Relaxed structures: Fm-3m SrO(100) on C2/m As2Te3(201)

8 cells of SrO(100) on 2 of As2Te3(201), with [03-1] along [010]; the film is strained by +0.4% and −2.7% in the plane and +0.8% along its normal. The learned potential PET-MAD placed the film on the substrate, for up to three pairs of terminations. DFT then relaxed up to 6 Å on each side of the interface, with the rest of the substrate held and the rest of the film rigid, and the same atoms of each slab alone.

The interface (32 As, 56 O, 56 Sr and 48 Te atoms), relaxed in r2SCAN+rVV10:
192
Lattice="-8.0433 0 0 -2.0108 -12.8839 0 0 0 53.76" pbc="T T F"
Te -6.025 -12.171 7.072
Te -2.004 -12.171 7.072
Te -8.037 -8.785 7.63
Te -4.016 -8.785 7.63
Te -6.038 -5.152 8.33
Te -2.016 -5.152 8.33
As -8.032 -1.547 8.375
As -4.01 -1.547 8.375
As -8.045 -11.185 8.915
As -4.023 -11.185 8.915
As -6.035 -8.048 9.511
As -2.014 -8.048 9.511
As -8.04 -4.759 10.112
As -4.018 -4.759 10.112
Te -6.021 -1.137 10.118
Te -2 -1.137 10.118
Te -6.026 -10.426 10.806
Te -2.005 -10.426 10.806
Te -8.038 -7.056 11.399
Te -4.016 -7.056 11.399
Te -6.033 -3.829 12.719
Te -2.011 -3.829 12.719
Te -8.043 -0.462 13.361
Te -4.022 -0.462 13.361
As -6.032 -6.161 13.957
As -2.011 -6.161 13.957
Te -8.043 -9.829 14.102
Te -4.022 -9.829 14.102
As -8.043 -2.903 14.639
As -4.022 -2.903 14.639
As -8.043 -12.614 15.211
As -4.022 -12.614 15.211
Te -8.043 -5.688 15.748
Te -4.022 -5.688 15.748
As -6.033 -9.356 15.893
As -2.011 -9.356 15.893
Te -6.033 -2.171 16.489
Te -2.011 -2.171 16.489
Te -6.032 -11.688 17.132
Te -2.011 -11.688 17.132
Te -8.043 -8.456 18.399
Te -4.022 -8.456 18.399
Te -6.032 -5.089 19.042
Te -2.011 -5.089 19.042
As -8.043 -10.788 19.638
As -4.022 -10.788 19.638
Te -8.043 -1.572 19.783
Te -4.022 -1.572 19.783
As -6.032 -7.53 20.32
As -2.011 -7.53 20.32
As -8.043 -4.357 20.892
As -4.022 -4.357 20.892
Te -6.032 -10.315 21.429
Te -2.011 -10.315 21.429
As -6.032 -1.099 21.574
As -2.011 -1.099 21.574
Te -8.043 -6.798 22.17
Te -4.022 -6.798 22.17
Te -6.032 -3.431 22.813
Te -2.011 -3.431 22.813
Te -8.072 -0.255 24.17
Te -4.051 -0.251 24.174
Te -8.105 -9.753 24.747
Te -4.052 -9.782 24.681
Te -2.065 -6.298 25.247
Te -6.123 -6.276 25.258
As -8.086 -2.54 25.47
As -4.081 -2.537 25.477
As -4.123 -12.154 26.028
As -8.174 -12.16 26.052
As -2.147 -9.014 26.542
As -6.173 -9.004 26.591
As -8.119 -5.758 26.989
As -4.082 -5.794 26.974
Te -2.054 -2.076 27.245
Te -6.077 -2.044 27.272
Te -6.103 -11.401 27.876
Te -2.073 -11.398 27.929
Te -8.083 -7.999 28.33
Te -4.07 -7.924 28.513
Sr -8.316 -12.507 31.128
Sr -8.055 -4.446 31.143
Sr -4.8 -2.842 31.132
Sr -1.536 -1.235 31.134
Sr -5.057 -10.918 31.185
Sr -1.764 -9.29 31.193
O -4.166 -8.519 31.247
Sr -3.261 -6.006 31.203
O -7.189 -2.033 31.221
O -3.926 -0.439 31.246
O -2.669 -11.706 31.267
O -7.44 -10.077 31.271
Sr -6.539 -7.644 31.25
O -8.947 -6.847 31.303
O -5.671 -5.249 31.277
O -2.405 -3.642 31.25
O -8.316 -12.506 33.71
Sr -2.661 -11.711 33.743
O -5.05 -10.893 33.73
O -1.783 -9.284 33.73
O -3.291 -6.066 33.734
O -8.064 -4.445 33.716
Sr -2.404 -3.633 33.741
O -4.798 -2.839 33.712
Sr -7.185 -2.033 33.724
O -1.531 -1.232 33.712
Sr -3.922 -0.434 33.735
Sr -7.439 -10.1 33.755
Sr -4.161 -8.482 33.765
O -6.546 -7.674 33.753
Sr -8.942 -6.859 33.764
Sr -5.675 -5.238 33.756
Sr -8.316 -12.504 36.331
O -2.66 -11.699 36.331
Sr -5.048 -10.894 36.331
O -7.436 -10.088 36.331
Sr -1.78 -9.283 36.331
O -4.168 -8.478 36.331
Sr -6.556 -7.673 36.331
O -8.944 -6.867 36.331
Sr -3.289 -6.062 36.331
O -5.676 -5.257 36.331
Sr -8.064 -4.452 36.331
O -2.409 -3.646 36.331
Sr -4.797 -2.841 36.331
O -7.184 -2.036 36.331
Sr -1.529 -1.231 36.331
O -3.917 -0.425 36.331
O -8.316 -12.504 38.926
Sr -2.66 -11.699 38.926
O -5.048 -10.894 38.926
Sr -7.436 -10.088 38.926
O -1.78 -9.283 38.926
Sr -4.168 -8.478 38.926
O -6.556 -7.673 38.926
Sr -8.944 -6.867 38.926
O -3.289 -6.062 38.926
Sr -5.676 -5.257 38.926
O -8.064 -4.452 38.926
Sr -2.409 -3.646 38.926
O -4.797 -2.841 38.926
Sr -7.184 -2.036 38.926
O -1.529 -1.231 38.926
Sr -3.917 -0.425 38.926
Sr -8.316 -12.504 41.522
O -2.66 -11.699 41.522
Sr -5.048 -10.894 41.522
O -7.436 -10.088 41.522
Sr -1.78 -9.283 41.522
O -4.168 -8.478 41.522
Sr -6.556 -7.673 41.522
O -8.944 -6.867 41.522
Sr -3.289 -6.062 41.522
O -5.676 -5.257 41.522
Sr -8.064 -4.452 41.522
O -2.409 -3.646 41.522
Sr -4.797 -2.841 41.522
O -7.184 -2.036 41.522
Sr -1.529 -1.231 41.522
O -3.917 -0.425 41.522
O -8.317 -12.505 44.114
Sr -2.661 -11.698 44.116
O -5.05 -10.894 44.114
Sr -7.437 -10.088 44.116
O -1.782 -9.284 44.114
Sr -4.169 -8.477 44.116
O -6.558 -7.673 44.114
Sr -8.945 -6.867 44.116
O -3.29 -6.063 44.114
Sr -5.677 -5.256 44.116
O -8.066 -4.452 44.114
Sr -2.409 -3.646 44.116
O -4.798 -2.842 44.114
Sr -7.185 -2.035 44.116
O -1.531 -1.231 44.114
Sr -3.918 -0.425 44.116
O -2.662 -11.705 46.609
O -7.437 -10.094 46.609
O -4.17 -8.484 46.609
O -8.945 -6.873 46.609
O -5.678 -5.263 46.609
O -2.41 -3.652 46.609
O -7.186 -2.042 46.609
O -3.918 -0.431 46.609
Sr -8.316 -12.507 46.685
Sr -5.049 -10.896 46.685
Sr -1.781 -9.286 46.685
Sr -6.557 -7.675 46.685
Sr -3.289 -6.064 46.685
Sr -8.065 -4.454 46.685
Sr -4.797 -2.844 46.685
Sr -1.53 -1.233 46.685

The strained slab of Fm-3m SrO(100) alone (56 O and 56 Sr atoms), relaxed in r2SCAN+rVV10:
112
Lattice="-8.0433 0 0 -2.0108 -12.8839 0 0 0 28.8" pbc="T T F"
Sr -8.334 -12.524 6.659
O -2.679 -11.72 6.72
Sr -5.067 -10.914 6.659
O -7.455 -10.11 6.72
Sr -1.799 -9.303 6.659
O -4.187 -8.499 6.72
Sr -6.575 -7.693 6.659
O -8.963 -6.889 6.72
Sr -3.307 -6.082 6.659
O -5.695 -5.278 6.72
Sr -8.083 -4.472 6.659
O -2.428 -3.668 6.72
Sr -4.816 -2.861 6.659
O -7.203 -2.057 6.72
Sr -1.548 -1.251 6.659
O -3.936 -0.447 6.72
O -8.334 -12.524 9.195
Sr -2.679 -11.718 9.221
O -5.067 -10.913 9.195
Sr -7.455 -10.108 9.221
O -1.799 -9.303 9.195
Sr -4.187 -8.498 9.221
O -6.575 -7.692 9.195
Sr -8.963 -6.887 9.221
O -3.307 -6.082 9.195
Sr -5.695 -5.277 9.221
O -8.083 -4.471 9.195
Sr -2.428 -3.666 9.221
O -4.815 -2.861 9.195
Sr -7.203 -2.056 9.221
O -1.548 -1.25 9.195
Sr -3.936 -0.445 9.221
Sr -8.334 -12.523 11.805
O -2.678 -11.718 11.805
Sr -5.066 -10.912 11.805
O -7.454 -10.107 11.805
Sr -1.799 -9.302 11.805
O -4.186 -8.497 11.805
Sr -6.574 -7.691 11.805
O -8.962 -6.886 11.805
Sr -3.307 -6.081 11.805
O -5.694 -5.276 11.805
Sr -8.082 -4.47 11.805
O -2.427 -3.665 11.805
Sr -4.815 -2.86 11.805
O -7.203 -2.055 11.805
Sr -1.547 -1.249 11.805
O -3.935 -0.444 11.805
O -8.334 -12.523 14.4
Sr -2.678 -11.718 14.4
O -5.066 -10.912 14.4
Sr -7.454 -10.107 14.4
O -1.799 -9.302 14.4
Sr -4.186 -8.497 14.4
O -6.574 -7.691 14.4
Sr -8.962 -6.886 14.4
O -3.307 -6.081 14.4
Sr -5.694 -5.276 14.4
O -8.082 -4.47 14.4
Sr -2.427 -3.665 14.4
O -4.815 -2.86 14.4
Sr -7.203 -2.055 14.4
O -1.547 -1.249 14.4
Sr -3.935 -0.444 14.4
Sr -8.334 -12.523 16.996
O -2.678 -11.718 16.996
Sr -5.066 -10.912 16.996
O -7.454 -10.107 16.996
Sr -1.799 -9.302 16.996
O -4.186 -8.497 16.996
Sr -6.574 -7.691 16.996
O -8.962 -6.886 16.996
Sr -3.307 -6.081 16.996
O -5.694 -5.276 16.996
Sr -8.082 -4.47 16.996
O -2.427 -3.665 16.996
Sr -4.815 -2.86 16.996
O -7.203 -2.055 16.996
Sr -1.547 -1.249 16.996
O -3.935 -0.444 16.996
O -8.335 -12.524 19.587
Sr -2.679 -11.717 19.59
O -5.068 -10.913 19.587
Sr -7.455 -10.107 19.59
O -1.8 -9.303 19.587
Sr -4.187 -8.496 19.59
O -6.576 -7.692 19.587
Sr -8.963 -6.886 19.59
O -3.308 -6.082 19.587
Sr -5.695 -5.275 19.59
O -8.084 -4.471 19.587
Sr -2.428 -3.665 19.59
O -4.816 -2.861 19.587
Sr -7.203 -2.054 19.59
O -1.549 -1.25 19.587
Sr -3.936 -0.444 19.59
O -2.68 -11.724 22.083
O -7.455 -10.113 22.083
O -4.188 -8.503 22.083
O -8.963 -6.892 22.083
O -5.696 -5.282 22.083
O -2.428 -3.671 22.083
O -7.204 -2.061 22.083
O -3.936 -0.45 22.083
Sr -8.335 -12.525 22.159
Sr -5.067 -10.915 22.159
Sr -1.799 -9.304 22.159
Sr -6.575 -7.694 22.159
Sr -3.308 -6.083 22.159
Sr -8.083 -4.473 22.159
Sr -4.816 -2.862 22.159
Sr -1.548 -1.252 22.159
